Relaxed structures: amorphous Si70Al24B6 oxynitride with 68% N

A learned potential made each cell by melting and quenching, and DFT then relaxed it at 0 K.

A cell of the glass, with its volume free (Al10B3N39O19Si29), relaxed in r2SCAN+rVV10:
100
Lattice="10.2851 0 0 0 10.2851 0 0 0 10.2851" pbc="T T T"
O 0.78 6.284 0.168
O 3.541 10.244 0.358
N 9.072 1.089 0.571
Al 4.141 4.441 0.671
Al 9.659 7.124 0.715
Si 2.243 6.237 0.836
N 2.222 2.34 0.898
O 8.215 6.169 1.045
N 6.751 8.943 0.993
Si 7.678 0.188 1.216
N 6.32 1.243 1.267
Al 8.543 4.483 1.328
Si 2.501 0.762 1.435
Al 5.076 10.202 1.441
N 2.638 4.896 1.881
O 5.818 6.704 1.946
N 1.133 10.149 1.919
N 5.399 3.979 2.026
O 2.415 7.449 1.99
Si 10 0.797 2.118
Si 6.339 2.584 2.284
Al 1.632 3.405 2.41
O 10.167 7.379 2.449
O 7.944 3.131 2.483
Si 6.427 8.159 2.537
N 8.628 10.183 2.639
N 3.644 0.839 2.715
N 9.976 4.541 2.719
Si 5.627 5.365 2.985
Al 1.254 8.596 3.006
N 5.282 9.208 3.029
Al 2.938 6.192 3.266
N 0.039 2.083 3.398
Si 10.261 6.056 3.532
O 7.107 5.265 3.632
Si 9.115 3.28 3.674
O 6.226 1.958 3.833
N 7.58 7.929 3.815
Si 4.027 9.831 3.833
B 3.413 1.615 3.973
N 2.456 2.638 4.018
Si 8.722 9.226 4.021
N 2.809 8.685 4.122
N 4.499 5.864 4.17
O 1.464 6.17 4.169
N 0.052 9.099 4.509
Si 7.607 6.417 4.7
N 9.252 6.109 4.837
Si 1.133 2.27 5.039
N 4.011 0.769 5.057
Si 7.189 1.621 5.061
O 7.985 0.004 5.163
N 8.369 2.867 5.249
B 0.682 9.715 5.636
Si 2.908 8.386 5.725
Si 4.814 6.024 5.883
N 0.656 0.895 6.003
O 1.115 3.638 6.047
N 6.554 6.119 6.07
N 4.287 7.681 6.372
N 6.434 1.112 6.492
Al 9.905 6.131 6.523
Si 4.7 1.044 6.62
N 1.569 8.865 6.569
Si 7.509 10.098 6.84
N 3.812 4.969 6.872
Si 8.377 3.356 7.007
O 4.149 2.434 7.11
Si 2.048 4.659 7.094
N 1.307 6.181 7.21
N 8.711 7.37 7.238
N 8.867 4.887 7.266
O 6.57 8.879 7.306
Si 7.617 6.056 7.492
O 6.845 3.44 7.647
Si 0.038 0.967 7.667
Si 4.984 8.624 7.695
N 8.992 10.021 7.709
N 4.266 10.148 7.743
Si 1.573 7.693 7.929
N 9.228 2.243 8.016
Si 4.035 3.71 8.084
Si 9.173 8.459 8.371
N 2.345 3.728 8.553
N 1.368 0.997 8.809
O 0.427 8.38 8.844
N 2.903 8.133 8.851
Al 2.844 10.043 8.924
N 6.808 5.855 8.964
Si 6.617 4.148 9.14
O 5.209 7.865 9.188
N 4.988 3.724 9.467
B 3.905 7.305 9.468
Si 1.562 2.584 9.593
Si 9.027 2.459 9.748
O 8.587 8.054 9.855
O 0.135 3.265 10.097
N 7.831 3.561 10.185
N 3.679 6.157 10.221
Al 6.937 7.206 10.254

A cell of the glass, with its volume free (Al10B2N40O18Si30), relaxed in r2SCAN+rVV10:
100
Lattice="10.5167 0 0 0 10.5167 0 0 0 10.5167" pbc="T T T"
Si 1.72 2.329 0.037
N 2.072 9.39 0.074
N 5.306 4.863 0.198
N 0.449 1.296 0.454
N 0.006 7.438 0.533
O 8.423 0.597 0.577
Al 5.946 6.579 0.58
Si 5.809 3.246 0.66
Al 1.462 4.677 0.943
N 7.517 3.197 1.116
N 2.429 6.207 1.438
N 2.137 3.022 1.589
N 4.929 2.308 1.891
Si 0.914 6.936 1.901
Al 2.68 9.635 1.899
N 5.251 7.199 2.05
N 0.081 5.315 2.14
N 7.773 8.81 2.081
Si 8.262 10.365 2.162
Al 0.41 1.62 2.278
Si 3.573 3.179 2.518
Si 3.787 6.299 2.479
N 4.563 9.954 2.608
Si 8.002 2.677 2.703
N 9.701 2.916 2.703
N 1.318 8.43 2.668
N 7.245 1.053 2.787
Si 5.49 0.928 2.894
N 1.807 0.498 3.036
N 4.139 4.735 3.034
N 9.726 0.084 3.068
B 10.153 4.294 3.063
Si 4.96 8.387 3.279
Si 7.642 7.915 3.415
Si 0.673 9.712 3.484
N 3.622 7.434 3.818
O 7.316 3.498 3.954
N 8.907 7.06 4.061
N 3.323 2.747 4.169
N 6.304 8.216 4.439
Si 2.382 1.373 4.47
O 5.446 1.18 4.556
N 10.086 4.437 4.561
Si 3.952 4.292 4.693
O 0.998 2.091 4.914
Al 9.335 0.196 4.967
Si 9.221 5.765 5.138
B 3.124 6.998 5.075
N 0.376 9.557 5.199
Al 9.682 8.197 5.431
N 3.076 0.242 5.519
Si 10.316 2.971 5.518
Si 6.914 3.732 5.507
N 3.148 5.549 5.48
O 5.324 4.018 5.58
O 8.295 9.364 5.673
N 9.168 1.705 5.799
O 7.763 5.192 5.84
Si 4.688 0.595 5.863
Si 6.749 8.697 6.062
N 2.616 7.728 6.228
Al 1.988 9.462 6.338
N 9.771 6.738 6.415
N 5.658 9.876 6.584
N 7.28 2.885 6.934
Si 2.692 6.189 7.013
N 10.197 3.4 7.209
Si 8.836 2.34 7.367
O 2.245 2.917 7.381
N 7.03 7.618 7.392
N 4.758 1.451 7.477
N 1.31 5.469 7.636
Al 7.754 5.897 7.57
Si 10.497 6.453 7.918
O 1.79 10.152 7.946
Al 5.965 3.039 8.126
Si 1.063 3.878 8.098
O 6.336 4.981 8.233
O 3.776 6.033 8.181
Si 5.4 10.407 8.197
Si 3.458 2.342 8.27
O 0.687 7.799 8.53
O 4.344 3.688 8.609
N 9.173 5.811 8.782
N 8.857 1.719 9.011
Si 6.631 8.036 8.991
O 4.172 9.76 8.983
Si 4.923 5.334 9.053
O 6.609 9.678 9.092
Si 2.674 10.298 9.289
O 5.324 7.153 9.521
N 2.887 1.482 9.623
O 9.974 9.655 9.575
N 6.181 2.228 9.771
N 1.23 3.781 9.796
Si 9.779 0.649 10.018
Si 0.667 8.581 9.983
Si 7.745 2.044 10.327
O 7.499 7.318 10.313
Al 9.119 6.592 10.374

A cell of the glass, with its volume free (Al10B3N39O19Si29), relaxed in r2SCAN+rVV10:
100
Lattice="10.4478 0 0 0 10.4478 0 0 0 10.4478" pbc="T T T"
N 6.613 6.69 0.156
Al 9.156 0.151 0.319
Al 6.687 4.694 0.343
N 4.745 4.922 0.321
Si 1.567 0.198 0.383
O 7.117 9.26 0.447
N 2.932 1.184 0.486
O 9.186 7.246 0.5
Si 4.884 6.609 0.603
N 9.427 3.109 0.713
Si 0.32 6.866 0.843
Si 6.442 0.31 0.91
Si 0.472 3.87 0.853
Si 7.726 7.794 0.914
N 7.838 1.194 1.061
N 0.324 5.386 1.698
O 9.471 9.584 1.699
Si 8.26 2.638 1.805
N 1.236 7.913 1.788
N 1.62 3.317 2.013
N 7.003 3.846 1.964
O 1.374 0.16 2.119
N 4.727 7.394 2.073
Al 2.445 1.725 2.201
O 5.701 0.236 2.373
Al 2.896 7.404 2.447
N 7.692 7.926 2.709
Si 1.357 4.743 2.957
Si 1.164 9.139 2.984
Si 8.854 9.272 3.134
Si 5.918 7.533 3.249
N 2.64 5.81 3.34
N 9.077 2.547 3.397
Si 6.772 4.485 3.517
N 2.693 8.815 3.616
O 3.17 1.489 3.736
B 9.511 3.843 3.939
N 6.385 6.068 3.904
Si 6.227 10.362 3.882
N 7.941 0.006 3.976
O 8.463 4.774 3.952
Al 8.179 6.555 4.062
N 10.261 9.099 4.111
N 5.514 8.861 4.303
N 0.355 4.324 4.391
Si 8.885 1.347 4.591
O 6.111 3.528 4.619
B 2.967 6.003 4.68
Si 3.833 8.788 4.788
O 5.517 1.051 4.923
Si 3.76 1.201 5.158
O 3.783 7.164 5.318
N 9.115 7.28 5.348
O 10.217 1.316 5.525
B 9.823 8.503 5.483
O 7.806 1.848 5.715
N 2.511 5.294 5.779
Si 5.815 2.546 5.852
N 3.5 10.096 5.852
Si 0.984 4.581 5.986
N 4.065 2.551 6.152
N 1.416 3.079 6.806
O 7.85 5.064 6.789
Al 9.028 6.347 6.921
N 9.841 9.076 6.856
Si 0.398 1.714 7.019
Al 3.124 6.561 6.976
N 0.222 5.54 7.228
Si 7.824 1.592 7.377
N 6.489 2.708 7.43
Si 3.036 3.303 7.359
Si 2.78 9.925 7.394
N 1.399 0.466 7.572
N 7.289 10.416 7.649
N 2.609 8.191 7.734
Si 8.437 9.14 7.817
Si 6.931 4.315 7.887
N 9.359 2.13 8.029
O 7.982 7.512 8.002
N 5.548 5.316 8.179
N 2.85 5.116 8.267
O 3.932 0.241 8.354
O 5.49 8.389 8.37
Al 0.397 9.632 8.415
Al 5.695 10.067 8.577
Si 1.096 5.319 8.704
Al 6.367 6.968 8.657
N 3.834 2.919 8.866
Si 4.262 4.586 9.188
O 9.224 9.579 9.24
Si 9.315 3.298 9.437
N 7.785 4.126 9.367
Si 2.34 7.884 9.438
N 0.482 4.007 9.56
Si 4.018 1.395 9.673
N 1.121 6.688 9.736
N 1.624 9.327 9.831
N 5.536 0.753 10.047
O 3.707 7.367 10.183
O 0.212 0.922 10.359

A cell of the glass, with its volume free (Al10B2N40O18Si30), relaxed in r2SCAN+rVV10:
100
Lattice="10.2667 0 0 0 10.2667 0 0 0 10.2667" pbc="T T T"
Si 0.649 5.169 0.105
N 0.839 6.906 0.055
Si 7.943 8.945 0.08
Al 7.848 1.778 0.198
N 4.795 3.839 0.253
N 6.245 8.935 0.322
N 2.373 2.53 0.539
O 6.294 6.236 0.519
N 3.852 0.15 0.635
N 3.851 7.251 0.576
N 7.221 3.566 0.689
Si 0.668 2.086 0.832
O 6.301 1.331 1.124
Si 5.42 10.154 1.143
Si 5.648 2.932 1.45
Si 8.833 3.974 1.355
O 8.625 8.464 1.44
N 0.472 4.021 1.475
Si 3.005 1.328 1.563
N 9.11 2.105 1.728
N 1.372 0.882 1.901
N 2.473 5.667 2.14
Si 3.762 6.714 2.251
O 4.197 2.143 2.427
Al 6.512 5.442 2.363
N 8.303 5.046 2.57
O 5.348 9.75 2.681
O 5.865 3.784 2.849
Si 1.364 4.64 2.865
Al 1.335 7.236 2.931
Si 8.822 8.718 3.038
N 5.163 6.424 3.138
N 0.287 8.729 3.147
O 3 7.902 3.189
Si 1.153 10.175 3.264
Si 8.844 1.451 3.358
N 7.975 10.203 3.477
N 0.458 5.842 3.655
Si 9.084 5.868 3.813
Si 6.259 0.027 3.911
O 1.697 3.43 3.942
N 8.15 7.387 3.858
N 2.605 0.003 4.091
O 0.014 0.832 4.142
Al 4.87 2.81 4.139
O 6.137 1.594 4.205
O 8.819 2.438 4.72
Al 3.669 8.757 4.738
N 4.054 4.414 4.81
Si 4.739 5.974 4.776
N 5.523 9.254 5.052
Si 2.632 3.654 5.293
O 8.751 5.659 5.432
Si 7.592 6.855 5.394
Si 2.478 0.78 5.583
N 3.59 2.098 5.639
N 6.244 5.774 5.617
Si 9.865 1.553 5.737
N 3.906 7.175 5.721
N 1.149 1.528 6.398
O 2.673 9.506 6.357
N 1.728 4.633 6.507
Si 6.402 9.302 6.467
N 7.559 8.061 6.601
N 6.128 3.012 6.852
Si 5.977 4.689 6.937
N 8.888 1.042 7.019
B 0.367 5.025 7.031
N 6.206 0.489 7.202
Si 7.294 1.764 7.287
O 9.702 3.989 7.267
Al 4.655 1.894 7.362
Si 4.154 7.023 7.403
N 4.416 5.293 7.646
O 0.106 6.224 7.624
Si 2.861 4.604 7.775
Si 2.108 9.219 7.934
Al 7.222 7.081 8.111
Al 1.736 1.803 8.232
N 3.171 3.011 8.24
N 7.184 5.17 8.209
N 0.399 9.255 8.248
N 2.747 7.624 8.308
N 5.474 7.58 8.423
Si 8.612 4.141 8.484
N 2.821 0.337 8.565
Si 9.664 0.419 8.594
O 7.894 2.614 8.694
Al 10.184 7.546 8.784
O 4.906 1.372 9.102
O 8.407 7.724 9.271
N 0.283 1.711 9.394
B 3.879 0.591 9.487
N 2.302 5.039 9.468
N 8.386 0.152 9.707
Si 2.503 6.839 9.846
Si 3.29 3.55 9.917
N 9.351 4.614 9.923
Al 6.261 4.7 9.854
Si 5.381 7.54 10.149

A cell of the glass, with its volume free (Al10B3N39O19Si29), relaxed in r2SCAN+rVV10:
100
Lattice="10.382 0 0 0 10.382 0 0 0 10.382" pbc="T T T"
Si 2.921 4.715 0.205
Si 3.62 9.873 0.418
N 5.28 10.236 0.362
Al 7.311 4.887 0.633
N 3.391 3.084 0.737
O 9.716 6.999 0.725
Si 0.61 0.319 0.783
N 8.214 3.322 0.76
N 2.391 0.521 1.034
B 7.321 7.864 1.105
Si 6.688 0.211 1.277
Si 2.623 7.212 1.3
O 3.581 8.534 1.375
N 7.095 6.526 1.543
N 3.091 5.624 1.663
Si 2.759 2.032 1.844
O 7.193 9.052 1.827
O 10.359 4.892 1.895
Si 10.317 6.492 2.13
O 6.448 4.241 2.219
Si 7.633 2.907 2.275
N 0.086 0.062 2.436
N 1.325 7.46 2.419
N 6.74 1.411 2.505
N 1.31 2.507 2.62
Si 6.293 5.826 2.924
O 3.924 1.904 3.031
Si 0.204 3.776 3.066
O 5.167 6.939 3.316
O 9.28 6.869 3.312
Al 0.848 8.984 3.275
N 8.961 3.032 3.363
Al 2.825 5.255 3.421
Si 0.867 1.158 3.57
B 4.538 2.922 3.731
O 4.196 4.211 3.73
N 2.128 0.141 4.248
Si 6.297 0.976 4.161
N 1.099 4.717 4.171
N 5.232 9.999 4.306
N 7.111 5.494 4.412
Al 5.731 8.197 4.434
Si 8.316 6.648 4.588
O 7.564 8.181 4.641
N 5.582 2.523 4.735
N 7.865 0.727 4.837
Al 8.701 9.54 4.837
Si 8.888 2.14 4.865
N 0.124 1.67 5.021
N 0.008 8.991 4.983
Si 3.724 10.228 5.095
O 2.908 6.014 5.155
Al 6.712 4.011 5.482
N 2.869 8.784 5.646
Si 1.382 9.637 5.646
Si 1.804 4.767 5.701
O 9.22 6.552 5.875
N 8.284 3.23 5.994
N 5.118 7.527 6.043
N 2.605 3.347 6.118
Si 3.434 7.277 6.123
Al 4.291 2.67 6.272
Al 1.236 2.112 6.428
N 3.897 0.84 6.53
O 5.538 4.077 6.896
O 0.877 5.44 6.913
O 1.422 0.228 7.033
B 5.797 7.549 7.236
Si 9.761 6.122 7.3
O 7.143 7.195 7.424
Si 9.005 3.321 7.511
N 2.862 6.908 7.612
N 0.217 2.821 7.712
Si 2.921 0.429 7.916
O 8.905 4.912 7.923
O 6.493 0.059 8.04
N 10.227 7.202 8.49
N 8.167 2.375 8.601
Si 5.545 4.206 8.591
Al 1.535 6.076 8.684
N 5.286 7.75 8.699
N 2.594 1.89 8.774
Si 6.827 1.402 8.885
Si 3.462 7.809 8.872
N 5.49 2.475 8.989
Si 6.813 6.851 9.013
N 3.258 9.546 9.058
Si 1.07 2.817 9.185
N 4.009 4.479 9.199
Al 6.175 9.345 9.34
N 6.666 5.235 9.354
Si 3.881 2.743 9.539
N 1.435 4.437 9.683
Si 9.623 8.004 9.85
N 2.48 7.017 10.017
N 7.687 8.054 9.965
Si 8.799 2.061 10.175
N 0.111 1.745 10.287
O 0.021 9.393 10.282
N 7.645 0.759 10.359

A cell of the glass, with its volume free (Al10B2N40O18Si30), relaxed in r2SCAN+rVV10:
100
Lattice="10.4468 0 0 0 10.4468 0 0 0 10.4468" pbc="T T T"
O 8.034 5.066 0.03
Al 0.986 4.012 0.134
Si 5.315 7.303 0.115
O 6.688 0.715 0.192
N 0.514 0.765 0.227
N 2.49 2.699 0.166
B 4.001 3.02 0.287
N 3.904 6.358 0.672
N 8.748 2.565 1.248
N 9.089 7.592 1.214
Si 9.645 1.065 1.316
N 6.413 7.455 1.348
N 4.697 3.605 1.402
Al 7.772 6.247 1.432
Si 0.365 8.04 1.387
Al 1.877 1.471 1.492
B 7.008 0.706 1.584
N 8.3 0.07 1.876
O 0.237 4.43 1.892
Si 4.149 5.209 1.941
O 1.28 6.891 2.023
O 6.01 1.144 2.361
O 2.678 4.812 2.527
Si 8.696 8.951 2.472
O 0.324 1.453 2.583
Si 4.804 2.295 2.602
Al 9.151 3.705 2.636
O 7.746 4.865 2.64
N 0.005 9.204 2.589
N 3.248 1.529 2.749
Si 1.234 5.458 2.833
N 5.217 5.811 3.128
Al 5.9 7.569 3.099
Si 6.314 4.666 3.65
N 7.643 8.273 3.581
N 5.558 3.16 3.897
O 9.358 2.919 4.166
Si 0.599 9.493 4.185
Si 0.005 1.721 4.278
Si 2.758 1.229 4.427
N 0.738 5.453 4.415
N 2.162 10.059 4.618
N 5.267 8.332 4.72
N 1.467 2.345 4.834
O 0.253 8.104 4.909
N 10.014 0.215 4.959
O 7.018 4.986 5.037
Si 7.085 8.586 5.16
N 4.259 1.246 5.282
Si 5.238 2.61 5.504
Si 1.034 6.76 5.536
Al 0.847 3.937 5.598
Al 4.993 10.075 5.601
N 6.83 10.148 5.704
N 2.549 7.488 5.76
Si 4.192 7.611 5.937
N 7.668 7.35 6.199
O 6.664 2.319 6.33
O 4.483 3.684 6.423
Si 6.821 5.886 6.351
Al 2.195 9.295 6.373
N 5.153 6.363 6.613
Si 9.911 0.088 6.75
Si 7.281 0.824 6.84
N 1.944 4.687 6.818
O 9.967 3.912 6.867
N 0.076 6.662 6.944
N 4.049 9.195 6.977
O 9.105 9.148 7.119
N 8.852 1.342 7.154
Si 9.105 7.516 7.151
Al 8.393 3.22 7.337
Si 3.216 3.884 7.445
N 7.494 4.927 7.558
N 0.941 10.171 7.612
O 2.781 2.314 7.872
Al 0.546 5.164 7.928
Si 4.716 6.139 8.22
N 6.329 0.509 8.269
N 3.467 7.337 8.745
Si 3.887 9.021 8.721
N 3.834 4.799 8.784
N 8.761 6.994 8.816
Si 7.55 5.807 8.974
N 7.507 2.857 9.118
Si 3.108 1.591 9.262
N 6.019 6.399 9.287
Si 6.249 1.838 9.365
Si 1.057 10.086 9.392
N 2.828 10.313 9.44
Si 6.626 9.839 9.523
O 10.037 3.594 9.59
N 1.289 5.535 9.699
Si 2.873 6.016 9.701
O 8.133 9.339 9.724
N 4.648 2.147 9.789
N 5.248 8.919 9.801
Si 9.198 8.131 9.954
Si 8.571 3.407 10.246
N 0.415 8.604 10.158
